Relaxed structures from a DFT study of Cu(dmap)2 adsorbed on Cu(111)

They can include metastable forms and reference structures, such as a clean host or a free molecule. Learned potentials proposed many of the starting structures, and made any amorphous part.

A slab (C10Cu101H24N2O2), relaxed in rev-vdW-DF2 with the first 50 atoms held:
139
Lattice="12.7551 0 0 -6.3776 11.0463 0 0 0 25" pbc="T T F"
Cu 1.275 0.736 6
Cu 3.826 0.736 6
Cu 6.378 0.736 6
Cu 8.929 0.736 6
Cu 11.48 0.736 6
Cu 0 2.946 6
Cu 2.551 2.946 6
Cu 5.102 2.946 6
Cu 7.653 2.946 6
Cu 10.204 2.946 6
Cu -1.276 5.155 6
Cu 1.275 5.155 6
Cu 3.826 5.155 6
Cu 6.378 5.155 6
Cu 8.929 5.155 6
Cu -2.551 7.364 6
Cu 0 7.364 6
Cu 2.551 7.364 6
Cu 5.102 7.364 6
Cu 7.653 7.364 6
Cu -3.827 9.573 6
Cu -1.276 9.573 6
Cu 1.275 9.573 6
Cu 3.826 9.573 6
Cu 6.378 9.573 6
Cu 0 0 8.083
Cu 2.551 0 8.083
Cu 5.102 0 8.083
Cu 7.653 0 8.083
Cu 10.204 0 8.083
Cu -1.276 2.209 8.083
Cu 1.276 2.209 8.083
Cu 3.826 2.209 8.083
Cu 6.378 2.209 8.083
Cu 8.929 2.209 8.083
Cu -2.551 4.418 8.083
Cu 0 4.418 8.083
Cu 2.551 4.418 8.083
Cu 5.102 4.418 8.083
Cu 7.653 4.418 8.083
Cu -3.827 6.628 8.083
Cu -1.276 6.628 8.083
Cu 1.275 6.628 8.083
Cu 3.826 6.628 8.083
Cu 6.378 6.628 8.083
Cu -5.102 8.837 8.083
Cu -2.551 8.837 8.083
Cu 0 8.837 8.083
Cu 2.551 8.837 8.083
Cu 5.102 8.837 8.083
Cu 2.551 1.477 10.146
Cu 5.1 1.476 10.148
Cu 7.649 1.478 10.138
Cu 10.2 1.485 10.143
Cu 3.817 3.686 10.149
Cu 6.371 3.686 10.146
Cu -0.011 5.886 10.148
Cu 2.548 5.889 10.143
Cu 5.103 5.892 10.148
Cu -3.836 8.105 10.136
Cu -1.277 8.105 10.133
Cu 1.279 8.101 10.139
Cu 3.824 8.097 10.144
Cu 6.37 8.095 10.139
Cu -5.11 10.313 10.142
Cu -2.554 10.314 10.147
Cu 0 10.312 10.147
Cu 2.55 10.306 10.138
Cu 5.099 10.306 10.134
Cu -0.004 1.5 10.187
Cu -1.263 3.674 10.18
Cu 1.247 3.671 10.2
Cu 8.929 3.707 10.189
Cu -2.569 5.879 10.184
Cu 7.675 5.875 10.195
Cu 1.291 0.723 12.186
Cu 3.829 0.739 12.214
Cu 6.369 0.735 12.212
Cu 8.913 0.726 12.171
Cu 11.465 0.694 12.169
Cu 2.564 2.947 12.213
Cu 5.093 2.946 12.218
Cu 7.622 2.933 12.196
Cu 10.188 2.927 12.204
Cu -1.265 5.173 12.206
Cu 1.29 5.179 12.203
Cu 3.82 5.162 12.217
Cu 6.352 5.153 12.211
Cu -2.556 7.414 12.167
Cu -0.001 7.383 12.173
Cu 2.548 7.372 12.212
Cu 5.092 7.366 12.212
Cu 7.632 7.389 12.185
Cu -3.832 9.584 12.21
Cu -1.276 9.59 12.21
Cu 1.271 9.575 12.209
Cu 3.815 9.562 12.208
Cu 6.368 9.571 12.207
Cu 0.007 2.945 12.414
Cu 8.913 5.159 12.41
H 9.754 0.973 14.444
O -0.375 2.954 14.427
Cu -1.929 4.046 14.449
O 9.269 5.136 14.423
H 11.902 0.921 14.452
H -0.872 7.113 14.459
H -3.019 7.17 14.47
H 1.607 1.187 14.663
H 7.276 6.889 14.671
H 8.292 1.79 15.046
C -0.443 1.713 15.129
H 0.59 6.296 15.06
C -3.427 6.37 15.137
C 9.249 1.343 15.349
C -0.369 6.74 15.364
C 0.957 1.289 15.548
C 7.924 6.781 15.557
H 9.047 0.471 16.009
N 10.071 2.346 16.026
N -1.19 5.73 16.033
H -0.17 7.608 16.029
H 0.938 0.318 16.068
H 7.937 7.748 16.085
H 1.404 2.048 16.211
H 7.478 6.015 16.21
C 11.401 1.822 16.354
C -2.521 6.251 16.365
H 11.329 0.824 16.841
H 8.42 3.297 16.904
H 0.461 4.773 16.905
H -2.45 7.244 16.861
H -0.883 2.51 17.073
H -2.992 5.555 17.076
C 9.349 2.798 17.214
C -0.468 5.27 17.219
H 9.957 3.507 17.788
H -1.077 4.558 17.788
H 9.089 1.949 17.881
H -0.208 6.115 17.891

A slab (C10Cu101H24N2O2), relaxed in rev-vdW-DF2 with the first 50 atoms held:
139
Lattice="12.7551 0 0 -6.3776 11.0463 0 0 0 25" pbc="T T F"
Cu 1.275 0.736 6
Cu 3.826 0.736 6
Cu 6.378 0.736 6
Cu 8.929 0.736 6
Cu 11.48 0.736 6
Cu 0 2.946 6
Cu 2.551 2.946 6
Cu 5.102 2.946 6
Cu 7.653 2.946 6
Cu 10.204 2.946 6
Cu -1.276 5.155 6
Cu 1.275 5.155 6
Cu 3.826 5.155 6
Cu 6.378 5.155 6
Cu 8.929 5.155 6
Cu -2.551 7.364 6
Cu 0 7.364 6
Cu 2.551 7.364 6
Cu 5.102 7.364 6
Cu 7.653 7.364 6
Cu -3.827 9.573 6
Cu -1.276 9.573 6
Cu 1.275 9.573 6
Cu 3.826 9.573 6
Cu 6.378 9.573 6
Cu 0 0 8.083
Cu 2.551 0 8.083
Cu 5.102 0 8.083
Cu 7.653 0 8.083
Cu 10.204 0 8.083
Cu -1.276 2.209 8.083
Cu 1.276 2.209 8.083
Cu 3.826 2.209 8.083
Cu 6.378 2.209 8.083
Cu 8.929 2.209 8.083
Cu -2.551 4.418 8.083
Cu 0 4.418 8.083
Cu 2.551 4.418 8.083
Cu 5.102 4.418 8.083
Cu 7.653 4.418 8.083
Cu -3.827 6.628 8.083
Cu -1.276 6.628 8.083
Cu 1.275 6.628 8.083
Cu 3.826 6.628 8.083
Cu 6.378 6.628 8.083
Cu -5.102 8.837 8.083
Cu -2.551 8.837 8.083
Cu 0 8.837 8.083
Cu 2.551 8.837 8.083
Cu 5.102 8.837 8.083
Cu -0.005 1.478 10.145
Cu 2.548 1.476 10.144
Cu -1.279 3.681 10.144
Cu 1.276 3.686 10.143
Cu 8.918 3.679 10.148
Cu -2.548 5.894 10.14
Cu -0.004 5.892 10.143
Cu 2.545 5.888 10.142
Cu 5.095 5.895 10.139
Cu 7.65 5.893 10.138
Cu -3.827 8.103 10.147
Cu -1.277 8.098 10.14
Cu 1.273 8.102 10.139
Cu 3.819 8.104 10.143
Cu 6.376 8.104 10.146
Cu -5.103 10.313 10.146
Cu -2.554 10.315 10.141
Cu -0.003 10.319 10.142
Cu 5.101 10.312 10.146
Cu 5.104 1.496 10.189
Cu 7.667 1.467 10.179
Cu 10.179 1.464 10.193
Cu 3.847 3.67 10.192
Cu 6.354 3.672 10.179
Cu 2.547 10.339 10.188
Cu 1.268 0.736 12.217
Cu 3.796 0.723 12.197
Cu 6.374 0.71 12.195
Cu 11.502 0.739 12.195
Cu 2.517 2.944 12.195
Cu -0.007 2.954 12.216
Cu 7.653 2.975 12.193
Cu 10.219 2.973 12.2
Cu -1.278 5.165 12.213
Cu 1.263 5.16 12.205
Cu 3.811 5.185 12.19
Cu 6.372 5.196 12.184
Cu 8.928 5.175 12.18
Cu -2.555 7.368 12.21
Cu -0.01 7.359 12.211
Cu 2.539 7.365 12.209
Cu 5.1 7.375 12.21
Cu 7.652 7.377 12.211
Cu 1.262 9.543 12.188
Cu -3.834 9.571 12.214
Cu -1.29 9.565 12.18
Cu 3.836 9.556 12.191
Cu 6.383 9.573 12.208
Cu 8.941 0.714 12.397
Cu 5.083 2.974 12.397
O 8.761 1.095 14.377
Cu 7.015 1.846 14.425
O 5.273 2.606 14.377
H 8.565 4.693 14.455
H 3.728 4.944 14.541
H 3.927 9.804 14.55
H -0.902 10.039 14.465
H 6.317 4.983 14.676
H 1.344 9.761 14.693
H 11.142 0.225 15.125
H 2.894 3.477 15.12
C 3.696 4.192 15.353
C 3.96 10.558 15.359
C 9.006 0.23 15.487
C 5.03 3.477 15.482
C 8.624 4.493 15.538
C -0.967 10.259 15.543
C 6.189 4.462 15.644
H 9.524 3.886 15.719
C 1.469 10.294 15.656
H -1.866 10.87 15.71
N 7.437 3.756 15.969
N 0.219 11.004 15.966
H 8.728 5.465 16.066
H -1.072 9.297 16.089
H 3.443 4.718 16.287
H 4.213 10.035 16.296
H 9.054 0.878 16.39
H 4.984 2.835 16.389
H 5.954 5.234 16.409
H 1.7 9.531 16.431
C 6.5 0.225 17.402
C 7.529 3.512 17.409
H 5.616 0.845 17.606
H 8.412 2.894 17.626
H 7.392 0.752 17.758
H 6.635 2.993 17.772
H 7.629 4.467 17.969
H 0.024 10.325 17.977

A slab (C10Cu101H24N2O2), relaxed in rev-vdW-DF2 with the first 50 atoms held:
139
Lattice="12.7551 0 0 -6.3776 11.0463 0 0 0 25" pbc="T T F"
Cu 1.275 0.736 6
Cu 3.826 0.736 6
Cu 6.378 0.736 6
Cu 8.929 0.736 6
Cu 11.48 0.736 6
Cu 0 2.946 6
Cu 2.551 2.946 6
Cu 5.102 2.946 6
Cu 7.653 2.946 6
Cu 10.204 2.946 6
Cu -1.276 5.155 6
Cu 1.275 5.155 6
Cu 3.826 5.155 6
Cu 6.378 5.155 6
Cu 8.929 5.155 6
Cu -2.551 7.364 6
Cu 0 7.364 6
Cu 2.551 7.364 6
Cu 5.102 7.364 6
Cu 7.653 7.364 6
Cu -3.827 9.573 6
Cu -1.276 9.573 6
Cu 1.275 9.573 6
Cu 3.826 9.573 6
Cu 6.378 9.573 6
Cu 0 0 8.083
Cu 2.551 0 8.083
Cu 5.102 0 8.083
Cu 7.653 0 8.083
Cu 10.204 0 8.083
Cu -1.276 2.209 8.083
Cu 1.276 2.209 8.083
Cu 3.826 2.209 8.083
Cu 6.378 2.209 8.083
Cu 8.929 2.209 8.083
Cu -2.551 4.418 8.083
Cu 0 4.418 8.083
Cu 2.551 4.418 8.083
Cu 5.102 4.418 8.083
Cu 7.653 4.418 8.083
Cu -3.827 6.628 8.083
Cu -1.276 6.628 8.083
Cu 1.275 6.628 8.083
Cu 3.826 6.628 8.083
Cu 6.378 6.628 8.083
Cu -5.102 8.837 8.083
Cu -2.551 8.837 8.083
Cu 0 8.837 8.083
Cu 2.551 8.837 8.083
Cu 5.102 8.837 8.083
Cu -0.002 1.471 10.134
Cu 2.544 1.476 10.142
Cu 5.1 1.477 10.147
Cu 7.652 1.476 10.148
Cu 10.203 1.47 10.14
Cu -1.281 3.689 10.137
Cu 3.826 3.685 10.148
Cu 6.375 3.684 10.15
Cu 8.924 3.688 10.142
Cu 5.096 5.896 10.147
Cu 7.649 5.893 10.147
Cu 3.825 8.101 10.143
Cu 6.38 8.104 10.144
Cu -5.106 10.306 10.143
Cu -2.557 10.314 10.141
Cu -0.003 10.312 10.138
Cu 2.554 10.312 10.141
Cu 5.1 10.309 10.142
Cu 1.274 3.712 10.183
Cu -2.551 5.915 10.19
Cu 0.012 5.886 10.175
Cu 2.528 5.885 10.188
Cu -3.805 8.087 10.195
Cu -1.298 8.089 10.183
Cu 1.263 8.098 10.15
Cu 1.265 0.74 12.21
Cu 3.823 0.75 12.212
Cu 8.924 0.74 12.212
Cu 11.47 0.73 12.205
Cu 6.377 0.75 12.212
Cu -0.01 2.913 12.169
Cu 2.559 2.929 12.195
Cu 5.101 2.947 12.217
Cu 7.644 2.944 12.218
Cu 10.185 2.936 12.182
Cu -1.285 5.121 12.188
Cu 8.9 5.139 12.205
Cu 3.845 5.153 12.203
Cu 6.37 5.154 12.219
Cu -0.001 7.388 12.204
Cu 2.569 7.395 12.195
Cu 5.097 7.372 12.215
Cu 7.623 7.361 12.199
Cu -3.84 9.602 12.191
Cu -1.278 9.615 12.182
Cu 1.274 9.593 12.182
Cu 3.827 9.585 12.212
Cu 6.367 9.578 12.206
Cu 1.288 5.159 12.371
Cu -2.566 7.389 12.409
O 1.088 5.402 14.37
Cu -0.647 6.165 14.43
O -2.323 7.062 14.395
H 1.117 8.876 14.448
H -0.847 2.971 14.534
H -3.737 9.491 14.495
H -1.114 9.362 14.61
H 1.243 3.355 14.717
H 3.496 4.374 14.853
H 10.258 3.358 15.065
H -4.643 8.083 15.117
C 1.371 4.318 15.258
C -3.803 8.762 15.326
C -1.461 3.223 15.411
C -2.507 7.984 15.473
C 1.14 8.774 15.546
C -1.297 8.909 15.605
C 2.818 4.419 15.72
H 1.992 8.127 15.802
N -0.988 4.455 16.043
N -0.101 8.159 16.011
H 1.303 9.782 15.987
H 11.329 2.365 16.117
H 2.988 5.375 16.241
H -4.024 9.327 16.246
H -1.509 9.743 16.31
H 3.076 3.588 16.396
H -2.583 7.378 16.4
C 0.417 4.348 16.454
H 9.876 4.957 16.806
H 0.584 3.442 17.078
H 0.653 5.231 17.069
C -1.861 4.763 17.175
C -0.048 8.021 17.465
H -1.495 5.651 17.703
H 0.772 7.346 17.75
H -1.904 3.921 17.898
H -0.991 7.617 17.852
H 0.128 9.004 17.956

A slab (C10Cu101H24N2O2), relaxed in rev-vdW-DF2 with the first 50 atoms held:
139
Lattice="12.7551 0 0 -6.3776 11.0463 0 0 0 25" pbc="T T F"
Cu 1.275 0.736 6
Cu 3.826 0.736 6
Cu 6.378 0.736 6
Cu 8.929 0.736 6
Cu 11.48 0.736 6
Cu 0 2.946 6
Cu 2.551 2.946 6
Cu 5.102 2.946 6
Cu 7.653 2.946 6
Cu 10.204 2.946 6
Cu -1.276 5.155 6
Cu 1.275 5.155 6
Cu 3.826 5.155 6
Cu 6.378 5.155 6
Cu 8.929 5.155 6
Cu -2.551 7.364 6
Cu 0 7.364 6
Cu 2.551 7.364 6
Cu 5.102 7.364 6
Cu 7.653 7.364 6
Cu -3.827 9.573 6
Cu -1.276 9.573 6
Cu 1.275 9.573 6
Cu 3.826 9.573 6
Cu 6.378 9.573 6
Cu 0 0 8.083
Cu 2.551 0 8.083
Cu 5.102 0 8.083
Cu 7.653 0 8.083
Cu 10.204 0 8.083
Cu -1.276 2.209 8.083
Cu 1.276 2.209 8.083
Cu 3.826 2.209 8.083
Cu 6.378 2.209 8.083
Cu 8.929 2.209 8.083
Cu -2.551 4.418 8.083
Cu 0 4.418 8.083
Cu 2.551 4.418 8.083
Cu 5.102 4.418 8.083
Cu 7.653 4.418 8.083
Cu -3.827 6.628 8.083
Cu -1.276 6.628 8.083
Cu 1.275 6.628 8.083
Cu 3.826 6.628 8.083
Cu 6.378 6.628 8.083
Cu -5.102 8.837 8.083
Cu -2.551 8.837 8.083
Cu 0 8.837 8.083
Cu 2.551 8.837 8.083
Cu 5.102 8.837 8.083
Cu -0.009 1.476 10.144
Cu 2.547 1.474 10.144
Cu -1.278 3.678 10.142
Cu 1.273 3.681 10.142
Cu 3.819 3.685 10.144
Cu 6.375 3.685 10.138
Cu 8.929 3.686 10.139
Cu -2.549 5.894 10.139
Cu -0.002 5.89 10.133
Cu 2.547 5.89 10.142
Cu 7.65 5.895 10.146
Cu -3.831 8.102 10.147
Cu 1.276 8.108 10.138
Cu 3.826 8.106 10.144
Cu -5.102 10.314 10.147
Cu 5.099 10.311 10.146
Cu 5.109 1.469 10.151
Cu 7.669 1.461 10.181
Cu 10.175 1.459 10.193
Cu 5.097 5.895 10.15
Cu -1.281 8.129 10.181
Cu 6.375 8.102 10.151
Cu -2.534 10.303 10.186
Cu -0.017 10.306 10.173
Cu 2.544 10.333 10.191
Cu 1.268 0.743 12.214
Cu 11.496 0.733 12.197
Cu 3.798 0.767 12.196
Cu 6.37 0.762 12.204
Cu -0.001 2.951 12.204
Cu 2.539 2.957 12.214
Cu 5.092 2.964 12.185
Cu 7.644 2.988 12.18
Cu 10.206 2.975 12.188
Cu 1.273 5.149 12.205
Cu -1.278 5.158 12.207
Cu 3.819 5.159 12.215
Cu 6.367 5.169 12.212
Cu 8.922 5.168 12.21
Cu -2.57 7.346 12.193
Cu -0.001 7.333 12.169
Cu 2.558 7.357 12.187
Cu 5.099 7.364 12.221
Cu 7.643 7.364 12.215
Cu 1.27 9.541 12.189
Cu -3.856 9.571 12.2
Cu 3.842 9.559 12.208
Cu 6.373 9.574 12.219
Cu 8.933 0.762 12.408
Cu -1.298 9.575 12.362
O 8.676 0.432 14.391
O -1.125 9.852 14.354
Cu 0.618 10.593 14.43
H 5.242 2.254 14.46
H 10.114 2.844 14.485
H 0.741 7.41 14.549
H 7.479 2.735 14.6
H -1.343 7.818 14.742
H -3.564 8.902 14.848
H 11.004 1.428 15.116
H 2.399 7.765 15.077
C 10.173 2.118 15.32
C -1.443 8.796 15.263
C 1.361 7.652 15.425
C 8.867 1.355 15.468
C 5.23 2.179 15.56
C 7.667 2.293 15.598
C -2.889 8.949 15.717
H 4.373 1.549 15.841
N 6.469 1.56 16.026
H 5.084 3.198 15.979
H 1.31 6.8 16.135
N 0.915 8.898 16.051
H 10.398 2.686 16.237
H -3.033 9.921 16.213
H 7.893 3.135 16.29
H 8.936 0.75 16.395
H -3.173 8.142 16.412
C -0.493 8.824 16.462
H 2.815 9.362 16.813
H -0.678 7.93 17.099
H -0.712 9.721 17.063
C 1.793 9.194 17.182
C 6.428 1.448 17.482
H 1.446 10.094 17.703
H 5.605 0.786 17.788
H 7.371 1.041 17.868
H 1.816 8.357 17.911
H 6.267 2.44 17.958
